Relaxed point defects in C3ON2F3 (P21/c)

Each is one defect in a periodic cell, named by the atoms that it adds and removes. Nearby atoms may have rearranged, and its site needn't be the most stable one. Unless it was free, the lattice is the bulk crystal's, which may come from another functional.

One F vacancy (C36F35N24O12, charge -1), loosely relaxed in r2SCAN+rVV10:
107
Lattice="-1.9047 4.5815 8.4581 10.7264 4.5815 0.0726 1.9047 9.1631 -8.4581" pbc="T T T"
C 2.294 9.349 -7.853
C 8.683 11.365 -7.148
F 7.555 11.925 -6.661
O 10.577 12.708 -6.448
C 3.639 9.283 -6.255
C 9.834 11.617 -6.217
O 2.881 10.45 -6.112
C 4.613 9.027 -5.357
N 11.54 12.734 -5.443
F 5.25 7.837 -5.279
F 5.116 12.368 -5.332
N 10.181 10.934 -5.176
C 11.261 11.664 -4.734
F 7.953 8.694 -4.151
F 4.725 9.713 -4.194
F 8.064 13.247 -4.147
C 1.337 6.696 -3.666
C 1.376 11.255 -3.666
N 2.422 7.405 -3.21
N 2.457 11.965 -3.2
F 7.489 10.537 -3.066
N 1.036 5.623 -2.969
N 1.051 10.2 -2.954
C 7.734 9.222 -2.932
C 7.79 13.796 -2.948
F 6.66 13.226 -2.479
F 6.636 8.639 -2.41
O 9.704 7.941 -2.29
C 2.755 6.709 -2.174
O 9.715 12.51 -2.221
C 2.765 11.283 -2.147
O 1.996 5.625 -1.957
C 8.913 8.993 -2.029
C 8.93 13.571 -1.994
O 1.994 10.211 -1.926
F 5.02 6.351 -1.681
F 5.034 10.963 -1.658
N 10.672 7.931 -1.285
C 3.895 6.939 -1.222
C 3.896 11.521 -1.187
N 10.67 12.516 -1.203
N 10.652 17.058 -1.194
F 4.14 8.248 -1.064
F 4.113 3.62 -1.02
N 9.265 5.096 -0.963
N 9.238 9.66 -0.97
F 4.121 12.834 -1.022
N 9.239 14.259 -0.946
C 10.347 8.969 -0.549
C 10.342 13.575 -0.494
F 3.629 1.75 0.003
F 3.615 6.403 -0.016
F 3.633 10.968 0.01
F 7.118 7.355 0.06
F 7.107 11.952 0.072
F 7.019 16.486 0.099
C 0.407 4.772 0.53
C 0.392 9.396 0.585
N 1.517 4.086 0.957
N 1.516 8.726 1.005
F 6.632 5.492 1.094
F 6.593 10.101 1.117
N 1.382 13.172 1.089
N 0.072 1.3 1.241
F 6.556 14.63 1.159
N 0.067 5.804 1.27
C 6.872 6.802 1.262
N 0.03 10.411 1.338
C 6.833 11.414 1.277
F 5.714 11.992 1.749
F 5.747 7.37 1.754
C 1.817 4.743 2.028
O 8.776 8.116 1.984
O 8.769 12.693 1.989
C 1.808 9.385 2.078
C 8.02 7.034 2.203
C 7.98 11.636 2.224
O 1.02 5.792 2.285
O 0.985 10.405 2.351
F 4.081 5.107 2.517
F 4.09 9.695 2.542
C 2.958 4.508 2.978
N 9.728 8.13 3.004
C 2.956 9.144 3.016
N 9.728 12.687 3.002
F 3.174 7.823 3.166
N 8.337 6.354 3.254
N 8.292 10.95 3.273
C 9.422 7.064 3.708
C 9.397 11.636 3.717
F 2.679 5.043 4.185
F 2.701 9.677 4.226
F 6.157 8.682 4.3
C -0.551 6.655 4.798
F 5.649 5.943 5.343
N 0.538 7.352 5.262
F 5.659 10.536 5.351
N -0.879 5.596 5.502
C 5.9 9.223 5.509
F 4.767 8.65 5.979
O 7.797 7.905 6.231
C 0.839 6.661 6.313
O 0.059 5.595 6.528
C 7.041 8.987 6.451
F 3.109 6.331 6.774
C 1.979 6.886 7.269
C 8.443 8.965 7.968

One interstitial C atom (C37F36N24O12, charge +2), loosely relaxed in r2SCAN+rVV10:
109
Lattice="-1.9047 4.5815 8.4581 10.7264 4.5815 0.0726 1.9047 9.1631 -8.4581" pbc="T T T"
C 2.366 9.1 -8
C 8.706 11.482 -7.144
F 7.491 11.978 -6.874
C 3.812 9.185 -6.526
O 2.893 10.116 -6.215
F 6.057 9.676 -6.024
C 9.667 11.837 -6.018
O 9.981 13.155 -5.884
C 4.97 9.04 -5.567
F 5.265 7.749 -5.379
F 5.001 12.41 -5.268
N 10.271 11.072 -5.181
N 10.873 13.184 -4.833
F 4.631 9.588 -4.375
C 11.054 11.897 -4.444
C 10.98 14.507 -4.334
F 8.089 8.666 -4.206
C 1.755 11.663 -4.026
F 7.85 13.054 -3.937
N 1.365 10.412 -3.704
C 1.237 6.831 -3.517
N 2.674 12.143 -3.185
N 2.337 7.497 -3.057
N 0.997 5.661 -2.953
C 7.754 9.09 -2.968
F 7.436 10.395 -3.037
C 7.619 13.795 -2.82
F 6.666 8.407 -2.569
O 1.993 10.086 -2.527
C 2.799 11.194 -2.318
F 6.459 13.406 -2.29
O 9.639 7.77 -2.186
C 2.757 6.679 -2.143
O 9.593 12.579 -2.106
O 2.01 5.569 -2.027
C 8.898 8.876 -2.016
C 8.772 13.617 -1.866
F 4.998 6.14 -1.656
F 4.94 10.6 -1.588
N 10.799 16.911 -1.447
C 3.933 6.818 -1.205
N 10.615 7.804 -1.192
C 3.803 11.181 -1.177
F 4.263 8.109 -1.082
N 10.593 12.645 -1.133
N 9.263 9.627 -1.028
F 3.93 3.669 -0.928
N 9.111 14.348 -0.857
F 4.062 12.446 -0.843
C 10.344 8.922 -0.555
C 10.25 13.703 -0.429
F 3.54 1.7 -0.055
F 3.313 10.515 -0.127
F 3.607 6.333 0.01
F 7.136 11.861 -0.028
F 7.02 7.085 0.142
F 7.248 16.607 0.17
C 0.434 4.794 0.48
C 0.311 9.528 0.647
N 1.646 13.109 0.851
N 1.442 4.04 1.035
N 0.213 5.952 1.065
N 1.385 8.807 1.099
F 6.573 10.065 1.094
N 0.014 0.893 1.244
F 6.499 5.279 1.228
C 6.815 11.383 1.192
F 6.728 14.743 1.192
C 6.81 6.56 1.355
N 0.001 10.584 1.369
F 5.68 11.991 1.587
F 5.797 7.202 1.946
O 8.507 8.085 1.889
C 1.819 4.808 2.006
O 8.667 12.755 1.98
O 1.143 5.964 2.1
C 8.08 6.867 2.188
C 1.708 9.464 2.162
C 7.935 11.646 2.165
O 0.941 10.545 2.399
F 4.083 5.095 2.572
F 4.001 9.686 2.608
N 9.538 8.502 2.693
C 2.921 4.569 3.002
N 9.622 12.766 2.994
C 2.851 9.19 3.106
N 8.821 6.417 3.221
N 8.287 10.938 3.187
F 3.013 7.872 3.293
C 9.727 7.478 3.463
C 9.351 11.668 3.663
F 2.62 5.141 4.184
F 6.21 8.532 4.175
F 2.619 9.774 4.297
C -0.573 6.68 4.727
N 0.455 7.426 5.246
F 5.779 10.406 5.22
F 5.613 5.92 5.261
N -0.821 5.553 5.36
C 5.959 9.09 5.379
F 4.821 8.562 5.863
O 7.938 7.797 5.994
C 0.806 6.7 6.256
C 7.109 8.809 6.313
O 0.108 5.565 6.4
F 3.085 6.496 6.793
C 1.903 6.943 7.26
N 7.403 9.409 7.418
C 8.527 8.727 7.808

One interstitial C atom (C37F36N24O12, charge -2), loosely relaxed in r2SCAN+rVV10:
109
Lattice="-1.9047 4.5815 8.4581 10.7264 4.5815 0.0726 1.9047 9.1631 -8.4581" pbc="T T T"
F 8.791 12.123 -8.31
C 2.275 9.186 -7.827
C 8.816 11.451 -7.131
C 3.717 9.181 -6.353
C 10.116 11.702 -6.386
F 7.728 11.834 -6.436
O 2.945 10.251 -6.117
F 5.969 9.674 -5.977
O 10.235 13.081 -6.03
C 4.906 9.013 -5.453
F 5.258 7.737 -5.297
F 5.061 12.362 -5.293
N 10.314 10.94 -5.221
N 11.236 13.032 -4.983
C 11.151 11.772 -4.582
F 8.038 8.581 -4.168
F 4.659 9.552 -4.239
F 7.974 13.092 -4.241
C 1.259 6.748 -3.558
C 1.355 11.259 -3.638
N 2.505 11.907 -3.254
N 2.314 7.484 -3.056
F 7.514 10.431 -3.128
C 7.781 9.129 -2.967
C 7.727 13.635 -3.045
N 1.044 5.609 -2.94
N 0.975 10.276 -2.855
F 6.587 13.069 -2.566
F 6.674 8.537 -2.466
O 9.734 7.869 -2.269
C 2.793 11.267 -2.167
O 9.597 12.316 -2.177
C 2.717 6.727 -2.097
C 8.855 13.42 -2.089
C 8.936 8.919 -2.029
O 2.035 5.587 -1.94
O 1.947 10.279 -1.865
F 5.071 10.902 -1.751
F 4.991 6.336 -1.677
N 10.825 17.133 -1.363
N 10.692 7.885 -1.257
C 3.882 6.94 -1.184
C 3.956 11.484 -1.25
F 4.187 3.633 -1.078
N 10.543 12.414 -1.114
F 4.208 12.801 -1.106
N 9.152 14.211 -1.126
F 4.161 8.244 -1.031
N 9.236 9.598 -0.974
N 9.191 4.895 -0.854
C 10.353 8.931 -0.54
C 10.225 13.563 -0.539
F 3.682 1.793 -0.018
F 3.642 6.406 0.033
F 3.726 10.955 -0.042
F 7.094 7.45 0.111
F 7.121 11.927 0.065
C 0.407 4.757 0.534
C 0.147 9.578 0.529
N 1.53 4.089 0.956
F 6.757 14.716 1.035
N 10.173 15.187 1.03
F 6.523 5.611 1.133
N 1.262 9.049 1.094
F 6.627 10.079 1.121
N 1.483 13.078 1.062
C 9.399 16.106 1.054
N 0.056 1.087 1.341
N 0.045 5.773 1.281
C 6.814 6.902 1.316
C 6.862 11.394 1.275
F 5.738 11.969 1.747
F 5.714 7.509 1.803
O 8.88 8.029 1.914
C 1.821 4.752 2.027
O 8.775 12.693 1.993
C 1.635 9.611 2.247
C 8.003 11.626 2.22
O 1 5.775 2.292
C 7.974 7.096 2.254
F 4.024 9.607 2.341
F 4.102 5.033 2.478
F 3.069 7.67 2.647
N 9.842 8.011 2.922
C 2.908 9.004 2.851
O 1.155 10.568 2.881
C 2.963 4.515 2.973
N 9.731 12.703 3
N 8.323 10.937 3.266
N 8.213 6.502 3.372
C 9.405 7.076 3.734
C 9.416 11.646 3.713
F 2.715 5.095 4.163
F 2.961 9.197 4.19
F 6.084 8.654 4.343
C -0.524 6.672 4.788
N 0.574 7.364 5.238
F 5.573 5.787 5.251
N -0.849 5.618 5.501
F 5.615 10.474 5.459
C 5.867 9.153 5.574
O 7.93 7.986 6.092
F 4.769 8.565 6.083
C 0.883 6.68 6.288
O 0.102 5.616 6.521
C 7.047 8.914 6.469
F 3.145 6.315 6.741
C 2.034 6.906 7.228
C 8.443 8.822 7.983

One interstitial C atom (C37F36N24O12, charge +1, atomic moments summing to 0.6 μB), loosely relaxed in r2SCAN+rVV10:
109
Lattice="-1.9047 4.5815 8.4581 10.7264 4.5815 0.0726 1.9047 9.1631 -8.4581" pbc="T T T"
C 2.34 9.201 -7.988
C 8.563 11.269 -7.277
F 7.396 11.847 -6.931
C 3.785 9.23 -6.512
O 2.992 10.293 -6.289
C 9.575 11.586 -6.208
O 9.907 12.913 -6.181
F 6.036 9.609 -5.99
C 4.913 9.025 -5.533
F 5.151 7.72 -5.349
N 10.169 10.864 -5.322
F 5.037 12.394 -5.288
N 10.794 12.988 -5.136
C 10.996 11.71 -4.658
C 11.085 14.237 -4.68
F 4.598 9.586 -4.352
F 8.085 8.62 -4.168
F 8.207 13.76 -4.165
N 1.166 9.87 -3.756
C 1.549 11.184 -3.756
C 1.179 6.731 -3.684
N 2.316 7.395 -3.301
F 7.627 10.524 -3.199
N 0.89 5.653 -2.974
C 7.797 9.206 -2.989
N 2.394 11.778 -2.98
C 7.736 13.945 -2.89
F 6.702 13.12 -2.72
F 6.643 8.692 -2.532
C 2.686 6.687 -2.286
O 9.664 7.874 -2.198
O 9.615 12.596 -2.176
F 5.089 11.11 -2.079
O 1.896 5.626 -2.03
C 8.909 8.965 -2.005
C 8.844 13.664 -1.917
F 4.954 6.269 -1.782
C 2.746 11.102 -1.824
C 3.853 6.918 -1.354
N 10.669 16.953 -1.357
F 4.139 8.221 -1.273
C 4.1 11.513 -1.251
N 10.611 7.88 -1.178
O 2.071 10.291 -1.228
N 10.593 12.573 -1.173
F 4.21 12.85 -1.088
F 4.001 3.654 -0.953
N 9.233 9.674 -0.974
N 9.184 14.331 -0.866
C 10.31 8.966 -0.499
C 10.283 13.618 -0.441
F 3.555 6.453 -0.123
F 4.281 10.923 -0.063
F 7.205 7.385 0.042
F 7.057 16.391 0.015
F 3.428 1.797 0.058
F 7.004 11.9 0.086
C 0.373 4.802 0.568
C 0.334 9.412 0.648
F 6.793 5.4 0.835
N 1.547 13.108 0.914
F 6.493 14.539 1.043
N 1.436 4.077 1.054
N 1.406 8.688 1.099
N 0.115 1.106 1.169
N 0.092 5.896 1.239
C 7.005 6.671 1.155
F 6.572 10.052 1.18
C 6.796 11.369 1.307
N 0.041 10.481 1.354
F 5.926 7.144 1.798
F 5.706 11.948 1.844
O 8.715 12.703 1.996
C 1.781 4.798 2.072
C 8.208 6.906 2.081
O 8.637 8.157 2.051
C 1.753 9.373 2.134
C 7.964 11.616 2.213
O 1.041 5.9 2.258
O 1.001 10.463 2.367
F 4.037 5.138 2.628
F 4.044 9.631 2.555
C 2.898 4.547 3.048
N 9.665 12.724 3.019
N 8.834 6.269 3.076
N 9.584 8.382 3.063
C 2.907 9.114 3.061
F 3.098 7.795 3.239
N 8.29 10.934 3.26
C 9.67 7.241 3.666
C 9.365 11.654 3.718
F 2.586 5.049 4.258
F 6.091 8.572 4.256
F 2.68 9.684 4.26
C -0.586 6.674 4.797
F 5.712 10.49 5.244
N 0.466 7.399 5.298
C 5.872 9.175 5.444
N -0.875 5.577 5.461
F 5.414 6.044 5.668
F 4.732 8.684 5.968
O 7.803 7.844 6.095
C 0.785 6.685 6.327
C 7.024 8.903 6.373
O 0.052 5.578 6.499
F 3.023 6.352 6.93
C 1.871 6.925 7.333
N 7.358 9.54 7.447
C 8.456 8.818 7.855

One interstitial C atom (C37F36N24O12, charge -1, atomic moments summing to 0.6 μB), loosely relaxed in r2SCAN+rVV10:
109
Lattice="-1.9047 4.5815 8.4581 10.7264 4.5815 0.0726 1.9047 9.1631 -8.4581" pbc="T T T"
F 8.753 12.155 -8.288
C 2.301 9.309 -7.839
C 8.751 11.456 -7.13
C 3.723 9.249 -6.352
C 10.044 11.682 -6.364
F 7.669 11.826 -6.431
O 2.938 10.305 -6.085
O 10.285 13.042 -6.09
F 5.977 9.696 -5.94
C 4.902 9.045 -5.44
F 5.225 7.757 -5.31
F 5.059 12.357 -5.292
N 10.287 10.931 -5.237
N 11.263 12.99 -5.049
C 11.168 11.746 -4.614
F 8.039 8.579 -4.171
F 4.642 9.56 -4.221
F 8.006 13.095 -4.249
C 1.283 6.723 -3.593
C 1.335 11.293 -3.618
N 2.478 11.945 -3.221
N 2.331 7.464 -3.093
F 7.527 10.434 -3.134
C 7.751 13.632 -3.05
N 1.068 5.584 -2.977
C 7.779 9.127 -2.969
N 0.97 10.29 -2.854
F 6.61 13.078 -2.574
F 6.665 8.548 -2.475
O 9.721 7.854 -2.26
O 9.647 12.31 -2.228
C 2.733 6.708 -2.129
C 2.779 11.286 -2.149
C 8.88 13.396 -2.096
O 2.052 5.566 -1.976
C 8.932 8.912 -2.029
O 1.943 10.282 -1.861
F 5.003 6.34 -1.681
F 5.056 10.911 -1.74
N 10.732 17.144 -1.275
C 3.887 6.934 -1.201
N 10.681 7.868 -1.249
C 3.949 11.497 -1.233
N 10.585 12.377 -1.175
F 4.171 3.622 -1.073
F 4.144 8.243 -1.051
F 4.206 12.81 -1.085
N 9.173 14.148 -1.099
N 9.244 9.602 -0.983
N 9.22 5.042 -0.882
C 10.254 13.49 -0.552
C 10.353 8.924 -0.542
F 3.683 1.776 -0.014
F 3.634 6.401 0.013
F 3.713 10.962 -0.027
F 7.096 7.45 0.111
F 7.131 11.924 0.067
C 0.411 4.751 0.53
C 0.195 9.47 0.537
N 1.518 4.067 0.969
N 1.496 13.179 1.038
F 6.705 14.73 1.008
C 9.344 15.897 1.034
F 6.542 5.61 1.144
N 1.313 8.987 1.068
F 6.61 10.075 1.109
N 10.199 15.069 1.081
N 0.072 5.792 1.254
C 6.814 6.909 1.317
C 6.854 11.385 1.271
N 0.071 1.173 1.367
F 5.734 11.97 1.739
F 5.706 7.506 1.794
O 8.847 8.081 1.949
C 1.822 4.748 2.025
O 8.769 12.671 2.001
C 1.695 9.587 2.22
C 7.995 11.603 2.223
O 1.025 5.796 2.266
C 7.965 7.119 2.263
F 4.068 9.6 2.341
F 4.103 5.029 2.48
F 3.112 7.667 2.68
O 1.199 10.554 2.804
C 2.96 8.999 2.855
C 2.963 4.511 2.975
N 9.802 8.072 2.963
N 9.725 12.674 3.009
N 8.316 10.911 3.267
N 8.216 6.505 3.369
C 9.41 11.614 3.716
C 9.384 7.111 3.755
F 2.715 5.091 4.165
F 2.985 9.227 4.186
F 6.071 8.66 4.372
C -0.53 6.64 4.794
N 0.569 7.332 5.237
F 5.618 5.787 5.258
F 5.572 10.497 5.447
N -0.858 5.594 5.518
C 5.839 9.188 5.588
F 4.759 8.586 6.115
O 7.854 7.979 6.189
C 0.881 6.657 6.293
O 0.096 5.598 6.535
C 7.022 8.982 6.492
F 3.149 6.314 6.746
C 2.032 6.893 7.232
C 8.455 8.965 7.969

One interstitial O atom (C36F36N24O13, charge +2), loosely relaxed in r2SCAN+rVV10:
109
Lattice="-1.9047 4.5815 8.4581 10.7264 4.5815 0.0726 1.9047 9.1631 -8.4581" pbc="T T T"
C 2.531 9.018 -7.768
C 8.563 11.358 -7.21
N 2.086 9.794 -6.756
F 7.393 11.824 -6.727
C 4.017 8.912 -6.332
O 10.311 12.781 -6.322
C 9.656 11.606 -6.206
F 6.288 9.322 -6.149
O 3.092 9.724 -5.817
C 5.267 8.754 -5.498
N 11.241 12.799 -5.297
N 10.053 10.871 -5.221
C 11.062 11.636 -4.698
F 5.091 9.379 -4.325
F 8.158 13.424 -4.081
F 8.084 8.553 -4.012
C 1.241 11.212 -3.854
C 1.201 6.688 -3.678
N 2.408 11.863 -3.568
N 2.28 7.45 -3.293
F 7.662 10.521 -3.157
N 0.992 5.604 -2.962
N 0.895 10.253 -2.999
C 7.868 9.229 -2.866
C 7.805 13.927 -2.877
F 7.645 6.075 -2.683
C 2.756 11.268 -2.472
F 6.678 13.315 -2.482
C 2.707 6.777 -2.276
F 6.758 8.736 -2.284
F 5.067 11.065 -2.158
O 1.905 10.28 -2.095
O 9.703 12.626 -2.114
O 2.003 5.662 -2.017
O 9.797 7.974 -2.049
F 4.983 6.451 -1.867
C 9.035 9.074 -1.93
C 8.921 13.696 -1.894
C 3.953 11.534 -1.582
C 3.888 7.066 -1.393
F 4.09 12.851 -1.379
F 4.12 8.385 -1.343
N 10.821 17.042 -1.287
N 10.777 8.06 -1.068
N 10.664 12.626 -1.119
F 4.016 3.728 -1.015
N 9.388 9.86 -0.965
N 9.252 14.39 -0.854
N 9.382 4.941 -0.666
C 10.485 9.202 -0.48
F 3.782 10.924 -0.401
C 10.348 13.693 -0.405
F 3.66 6.616 -0.14
F 7.171 11.836 -0.067
F 3.408 1.914 0.057
F 6.493 7.355 0.146
F 6.934 16.595 0.106
C 0.549 5.099 0.562
C 0.409 9.487 0.673
F 6.852 9.901 0.91
N 1.822 13.018 0.945
N 1.638 4.41 1.048
F 6.535 14.634 0.983
N 1.503 8.779 1.104
C 6.942 11.232 1.11
F 6.19 5.487 1.23
N 0.198 6.143 1.273
C 6.405 6.803 1.354
O 8.703 7.525 1.408
N 0.088 10.531 1.417
F 5.762 11.665 1.584
O 0.186 2.72 1.843
O 8.651 12.715 2.008
C 1.903 5.062 2.139
C 7.727 6.989 2.088
F 5.431 7.366 2.057
C 8.032 11.53 2.102
C 1.823 9.421 2.176
O 1.114 6.117 2.34
N 9.814 7.493 2.393
O 1.039 10.487 2.432
F 4.115 9.578 2.586
F 4.108 5.242 2.926
C 2.962 9.133 3.118
N 8.422 10.806 3.103
N 9.557 12.774 3.061
F 3.059 3.357 3.233
C 2.917 4.692 3.195
F 3.63 12.048 3.183
N 7.975 6.607 3.337
F 3.083 7.812 3.329
C 9.238 6.898 3.542
C 9.373 11.622 3.671
F 2.766 9.736 4.301
F 2.504 5.125 4.398
F 6.139 8.892 4.547
C -0.582 6.681 4.769
N 0.463 7.423 5.259
F 5.651 6.076 5.45
N -0.877 5.594 5.452
C 5.917 9.329 5.8
C 0.79 6.741 6.306
O 7.905 7.987 6.251
F 4.798 8.753 6.26
O 0.052 5.632 6.49
C 7.102 8.986 6.676
F 3.016 6.388 6.944
C 1.876 6.998 7.316
C 8.616 8.806 8.064

One interstitial O atom (C36F36N24O13, charge -2), relaxed in r2SCAN+rVV10:
109
Lattice="-1.9047 4.5815 8.4581 10.7264 4.5815 0.0726 1.9047 9.1631 -8.4581" pbc="T T T"
F 8.589 12.048 -8.281
C 2.311 9.257 -7.76
C 8.624 11.421 -7.076
C 10.017 11.521 -6.436
O 10.456 12.879 -6.351
C 3.717 9.216 -6.262
F 7.64 11.959 -6.333
O 2.952 10.297 -6.032
F 5.939 9.765 -5.812
C 4.892 9.041 -5.344
F 5.284 7.774 -5.241
N 10.176 10.93 -5.19
F 5.042 12.367 -5.222
N 11.339 12.916 -5.213
C 11.092 11.75 -4.648
F 8.261 13.239 -4.314
F 8.072 8.612 -4.153
F 4.594 9.515 -4.114
C 1.177 6.771 -3.589
C 1.357 11.282 -3.633
N 2.471 11.979 -3.229
N 2.237 7.514 -3.108
F 7.564 10.467 -3.113
C 7.916 13.728 -3.122
N 0.973 5.637 -2.954
C 7.82 9.164 -2.954
N 1.043 10.249 -2.888
F 6.781 13.084 -2.728
F 6.703 8.579 -2.458
C 2.666 6.764 -2.155
O 9.765 7.894 -2.25
C 2.803 11.313 -2.171
C 8.99 13.553 -2.1
O 1.988 5.624 -1.973
C 8.971 8.946 -2.014
O 9.634 12.386 -1.996
O 2.017 10.267 -1.897
F 4.957 6.374 -1.801
F 5.089 10.965 -1.764
C 3.861 6.978 -1.281
C 3.977 11.559 -1.271
N 10.718 7.899 -1.233
F 4.233 12.881 -1.178
N 9.304 14.427 -1.217
N 10.734 17.094 -1.192
F 4.166 3.648 -1.099
F 4.145 8.284 -1.139
N 9.265 9.619 -0.952
N 10.499 12.535 -0.884
N 9.251 5.024 -0.814
C 10.376 8.943 -0.515
C 10.244 13.755 -0.459
F 3.661 6.446 -0.055
F 3.726 1.794 -0.027
F 3.755 11.075 -0.046
F 7.09 7.411 0.102
F 7.13 12.001 0.079
C 0.423 4.757 0.568
C 0.109 9.779 0.679
O 8.875 15.462 0.942
N 1.545 4.093 0.998
F 6.663 10.1 1.048
F 6.589 5.53 1.089
N 1.311 9.278 1.099
N 1.495 13.127 1.14
F 6.379 14.706 1.165
N 0.049 5.767 1.319
C 6.837 6.826 1.295
C 6.874 11.412 1.262
N 0.098 1.152 1.409
N 10.177 15.268 1.417
F 5.725 7.39 1.805
F 5.735 11.941 1.752
O 8.843 8.039 1.935
O 8.814 12.663 1.995
C 1.824 4.753 2.074
F 4.129 9.499 2.135
C 7.993 7.041 2.232
C 8.01 11.62 2.22
O 0.995 5.769 2.336
C 1.741 9.651 2.307
F 3.08 7.599 2.373
F 4.11 5.024 2.547
C 3.034 8.916 2.711
C 2.96 4.521 3.03
N 9.785 8.056 2.96
N 9.754 12.656 3.013
O 1.35 10.484 3.138
N 8.252 6.429 3.338
N 8.296 10.931 3.278
C 9.393 7.075 3.742
C 9.4 11.615 3.731
F 3.243 8.968 4.048
F 2.704 5.114 4.212
F 6.109 8.668 4.43
C -0.547 6.645 4.814
F 5.7 5.869 5.198
N 0.559 7.337 5.243
N -0.878 5.608 5.549
F 5.659 10.531 5.482
C 5.888 9.214 5.64
O 7.879 7.97 6.249
F 4.784 8.657 6.166
C 0.873 6.671 6.302
C 7.06 8.981 6.549
O 0.085 5.618 6.562
F 3.153 6.35 6.7
C 2.043 6.915 7.215
C 8.458 8.911 8.056

One interstitial O atom (C36F36N24O13, charge +1, atomic moments summing to 0.7 μB), loosely relaxed in r2SCAN+rVV10:
109
Lattice="-1.9047 4.5815 8.4581 10.7264 4.5815 0.0726 1.9047 9.1631 -8.4581" pbc="T T T"
C 2.279 9.403 -7.847
C 8.749 11.392 -7.221
F 7.611 11.97 -6.784
C 3.703 9.393 -6.354
O 10.597 12.748 -6.428
C 9.864 11.641 -6.24
O 2.901 10.44 -6.102
F 5.996 9.647 -5.952
F 5.218 12.421 -5.509
C 4.862 9.161 -5.418
N 11.537 12.764 -5.397
F 5.03 7.85 -5.188
N 10.198 10.941 -5.205
C 11.254 11.673 -4.721
F 8.019 8.589 -4.185
F 4.641 9.786 -4.245
F 8.039 13.196 -4.122
C 1.33 6.691 -3.657
C 1.286 11.069 -3.545
N 2.399 7.418 -3.19
F 7.549 10.464 -3.159
N 2.377 11.787 -3.132
N 1.068 5.592 -2.988
C 7.775 9.153 -2.987
C 7.743 13.745 -2.926
N 0.973 10.027 -2.793
F 6.655 8.598 -2.481
F 6.604 13.184 -2.48
O 9.714 7.858 -2.287
C 2.765 6.7 -2.178
C 8.936 8.927 -2.056
C 2.712 11.138 -2.069
O 9.631 12.434 -2.147
O 2.038 5.592 -1.986
C 8.871 13.52 -1.955
O 1.925 10.069 -1.808
F 5.03 6.339 -1.686
F 4.995 10.89 -1.613
N 10.688 7.87 -1.292
C 3.911 6.935 -1.233
N 10.673 17.113 -1.19
F 4.166 3.605 -1.08
F 4.158 8.247 -1.094
C 3.86 11.421 -1.127
N 10.588 12.453 -1.136
N 9.275 9.625 -1.022
F 4.032 12.743 -0.991
N 9.227 5.1 -0.929
N 9.206 14.242 -0.935
C 10.383 8.939 -0.591
C 10.288 13.54 -0.46
F 3.629 1.75 -0.052
F 3.63 6.418 -0.017
F 7.154 11.879 0.001
F 7.148 16.51 0.039
F 7.085 7.321 0.121
F 3.609 10.88 0.077
C 0.495 4.801 0.432
C 0.362 9.397 0.594
N 1.543 4.062 0.925
N 0.296 5.956 1.032
N 1.467 8.721 1.047
N 1.484 13.305 1.044
F 6.652 10.042 1.08
F 6.618 14.662 1.083
F 6.542 5.477 1.167
C 6.879 11.361 1.211
N 0.035 1.278 1.345
C 6.777 6.782 1.308
N 0.044 10.471 1.284
F 5.754 11.941 1.669
F 5.687 7.391 1.798
C 1.972 4.839 1.87
O 1.301 5.99 1.998
O 8.727 12.733 1.985
O 8.687 8.059 2.052
C 1.788 9.426 2.082
C 8.021 11.608 2.161
C 7.927 7.002 2.283
O 1.004 10.494 2.293
F 4.189 5.218 2.551
F 4.057 9.772 2.601
C 3.057 4.571 2.878
C 2.922 9.199 3.048
N 9.687 12.751 2.992
N 9.667 7.969 3.15
O -0.198 4.213 3.192
F 3.158 7.887 3.208
N 8.398 10.889 3.168
N 8.221 6.269 3.336
C 9.44 11.644 3.654
C 9.304 6.847 3.858
F 2.666 4.998 4.098
F 2.626 9.736 4.247
F 6.204 8.666 4.307
C -0.497 6.666 4.726
N 0.577 7.364 5.205
F 5.665 10.527 5.328
N -0.808 5.579 5.414
F 5.622 5.898 5.358
C 5.89 9.218 5.503
F 4.758 8.644 5.943
C 0.899 6.654 6.237
O 7.819 7.943 6.248
O 0.136 5.563 6.429
C 7.018 8.997 6.476
F 3.152 6.295 6.756
C 2.026 6.877 7.213
C 8.426 9 7.982
